Relaxed structures: Cu(001) on HfC(110) (rock salt structure)

The metal film is strained to fit the substrate, and the learned potential PET-MAD placed it. DFT then relaxed the substrate's upper half and the film's two nearest planes, with the rest of the film rigid.

The substrate's slab alone (25 C and 25 Hf atoms), relaxed in r2SCAN+rVV10:
50
Lattice="3.2741 4.6302 0 -9.8222 9.2605 0 0 0 25.0515" pbc="T T F"
C 0 2.315 5.5
C -6.548 6.945 5.5
C -3.274 6.945 5.5
C 0 6.945 5.5
C -6.548 11.575 5.5
Hf 0 0.001 5.58
Hf -3.274 4.631 5.58
Hf 0 4.631 5.58
Hf -6.548 9.261 5.58
Hf -3.274 9.261 5.58
C -4.912 4.631 7.022
C -1.637 4.631 7.022
C 1.637 4.631 7.022
C -8.186 9.261 7.022
C -4.912 9.261 7.022
Hf -1.637 2.316 7.056
Hf 1.637 2.316 7.056
Hf -4.911 6.946 7.056
Hf -1.637 6.946 7.056
Hf -4.911 11.576 7.056
Hf 0 0 8.716
C 0 2.315 8.716
Hf -3.274 4.63 8.716
Hf 0 4.63 8.716
C -6.548 6.945 8.716
C -3.274 6.945 8.716
C 0 6.945 8.716
Hf -6.548 9.261 8.716
Hf -3.274 9.261 8.716
C -6.548 11.576 8.716
Hf -1.637 2.316 10.376
Hf 1.637 2.316 10.376
C -4.911 4.631 10.41
C -1.637 4.631 10.41
C 1.637 4.631 10.41
Hf -4.912 6.946 10.376
Hf -1.637 6.946 10.376
C -8.185 9.262 10.41
C -4.911 9.262 10.41
Hf -4.912 11.576 10.376
Hf 0 0.001 11.852
C 0 2.315 11.931
Hf -3.274 4.631 11.852
Hf 0 4.631 11.852
C -6.548 6.945 11.931
C -3.274 6.945 11.931
C 0 6.945 11.931
Hf -6.548 9.262 11.852
Hf -3.274 9.262 11.852
C -6.548 11.575 11.931

The strained film alone (48 Cu atoms), relaxed in r2SCAN+rVV10:
48
Lattice="3.2741 4.6302 0 -9.8222 9.2605 0 0 0 25.0515" pbc="T T F"
Cu -0.085 0.908 14.206
Cu -1.177 3.223 14.206
Cu -4.451 4.38 14.206
Cu 1.006 4.38 14.206
Cu -2.268 5.538 14.206
Cu -5.542 6.696 14.206
Cu -0.085 6.695 14.206
Cu -3.359 7.853 14.206
Cu -6.633 9.011 14.206
Cu -4.451 10.168 14.206
Cu -7.725 11.326 14.206
Cu -5.542 12.483 14.206
Cu 0.462 2.644 15.954
Cu -2.812 3.802 15.954
Cu 2.644 3.802 15.954
Cu -0.63 4.959 15.954
Cu -3.904 6.117 15.954
Cu 1.553 6.117 15.954
Cu -7.178 7.275 15.954
Cu -1.721 7.275 15.954
Cu -4.995 8.432 15.954
Cu -8.269 9.59 15.954
Cu -2.812 9.59 15.954
Cu -6.086 10.747 15.954
Cu -0.084 0.909 17.777
Cu -1.176 3.224 17.777
Cu -4.45 4.382 17.777
Cu 1.007 4.382 17.777
Cu -2.267 5.539 17.777
Cu -5.541 6.697 17.777
Cu -0.084 6.697 17.777
Cu -3.358 7.854 17.777
Cu -6.632 9.012 17.777
Cu -4.45 10.17 17.777
Cu -7.724 11.327 17.777
Cu -5.541 12.485 17.777
Cu 0.462 2.645 19.557
Cu -2.812 3.803 19.557
Cu 2.644 3.803 19.557
Cu -0.63 4.961 19.557
Cu -3.904 6.118 19.557
Cu 1.553 6.118 19.557
Cu -7.178 7.276 19.557
Cu -1.721 7.276 19.557
Cu -4.995 8.433 19.557
Cu -8.269 9.591 19.557
Cu -2.812 9.591 19.557
Cu -6.087 10.748 19.557
